Relaxed structures: BaSnO3/BaZr0.25Sn0.75O3 on BaSnO3(001)

Each layer is strained to the substrate's lattice, and an alloy is one ordered cell. In a superlattice, the layers' middles were held while the interfaces relaxed.

Bulk BaZr0.25Sn0.75O3, strained in its (001) plane, started from a⁻a⁻c⁻ tilts (BaZr0.25Sn0.75O3), relaxed in r2SCAN:
{"group": "P4/mmm", "cell": {"a": 5.842, "c": 8.319}, "sites": [["Ba", "4i", 0, 0.5, 0.2526], ["O", "2g", 0, 0, 0.2526], ["O", "2h", 0.5, 0.5, 0.2515], ["O", "4j", 0.2518, 0.2518, 0], ["O", "4k", 0.2502, 0.2502, 0.5], ["Sn", "1b", 0, 0, 0.5], ["Sn", "1c", 0.5, 0.5, 0], ["Sn", "1d", 0.5, 0.5, 0.5], ["Zr", "1a", 0, 0, 0]]}

A superlattice of the two layers (24 Ba, 72 O, 21 Sn and 3 Zr atoms), relaxed in r2SCAN:
120
Lattice="5.842 0 0 0 5.842 0 -0.0001 0.0001 49.7601" pbc="T T T"
O 0 0 2.057
Ba 2.922 0 2.057
Ba 0.001 2.921 2.057
O 2.921 2.921 2.057
Sn 0.001 0 4.126
O 1.461 1.461 4.126
O 4.382 1.461 4.125
Sn 2.922 2.921 4.126
O 1.461 4.382 4.126
O 4.382 4.382 4.125
O 0 0 6.194
Ba 2.921 0 6.194
Ba 0 2.921 6.194
O 2.922 2.921 6.194
Sn 0 0 8.263
O 1.46 1.461 8.263
O 4.381 1.46 8.263
Sn 2.921 2.921 8.263
O 1.461 4.382 8.263
O 4.382 4.381 8.263
O 0 0 10.328
Ba 2.921 0 10.328
Ba 0 2.921 10.328
O 2.921 2.921 10.328
Sn 0 0 12.394
O 1.46 1.461 12.394
O 4.381 1.46 12.394
Sn 2.921 2.921 12.394
O 1.461 4.382 12.394
O 4.382 4.381 12.394
O 0 0 14.46
Ba 2.921 0 14.46
Ba 0 2.921 14.46
O 2.921 2.921 14.46
Sn 0 0 16.523
O 1.46 1.46 16.524
O 4.382 1.46 16.524
Sn 2.921 2.921 16.524
O 1.46 4.381 16.524
O 4.382 4.382 16.524
O 0 0 18.586
Ba 2.921 0 18.587
Ba 0 2.921 18.587
O 2.921 2.921 18.588
Sn 0 0 20.648
O 1.461 1.461 20.655
O 4.381 1.461 20.655
Sn 2.921 2.921 20.655
O 1.461 4.381 20.655
O 4.381 4.381 20.655
O 0 0 22.706
Ba 2.921 0 22.708
Ba 0 2.921 22.708
O 2.921 2.921 22.717
Zr 0 0 24.806
O 1.472 1.47 24.808
O 4.371 1.472 24.808
Sn 2.921 2.921 24.809
O 1.47 4.37 24.808
O 4.37 4.371 24.808
O 0 0 26.908
Ba 2.921 0 26.907
Ba 0 2.921 26.907
O 2.921 2.921 26.899
Sn 0 0 28.964
O 1.461 1.462 28.965
O 4.38 1.461 28.964
Sn 2.921 2.921 28.965
O 1.462 4.381 28.965
O 4.381 4.38 28.964
O -0.001 0 31.021
Ba 2.921 0 31.022
Ba 0 2.921 31.022
O 2.922 2.921 31.031
Zr 0 0 33.122
O 1.471 1.47 33.121
O 4.372 1.472 33.122
Sn 2.921 2.921 33.122
O 1.47 4.371 33.121
O 4.37 4.372 33.122
O 0.001 0 35.223
Ba 2.921 0 35.223
Ba 0 2.921 35.223
O 2.92 2.921 35.214
Sn 0 0 37.281
O 1.461 1.462 37.282
O 4.38 1.461 37.28
Sn 2.921 2.921 37.281
O 1.462 4.381 37.282
O 4.381 4.38 37.281
Ba 2.921 0 39.34
O 5.841 0 39.339
Ba 0 2.921 39.34
O 2.922 2.921 39.349
Zr 0 0 41.446
O 1.472 1.47 41.444
O 4.372 1.472 41.445
Sn 2.921 2.921 41.443
O 1.47 4.37 41.444
O 4.37 4.372 41.445
Ba 2.922 0 43.549
Ba 0.001 2.921 43.549
O 2.921 2.922 43.54
O 0.001 0 43.55
Sn 0.001 0.001 45.614
O 1.462 1.462 45.607
O 4.382 1.461 45.607
Sn 2.922 2.922 45.607
O 1.462 4.382 45.607
O 4.382 4.381 45.607
O 0 0.001 47.68
Ba 2.922 0.001 47.68
Ba 0.001 2.922 47.68
O 2.921 2.922 47.679
Sn 0 0.001 49.749
O 1.46 1.461 49.748
O 4.381 1.461 49.748
Sn 2.921 2.922 49.747
O 1.46 4.382 49.748
O 4.381 4.383 49.748
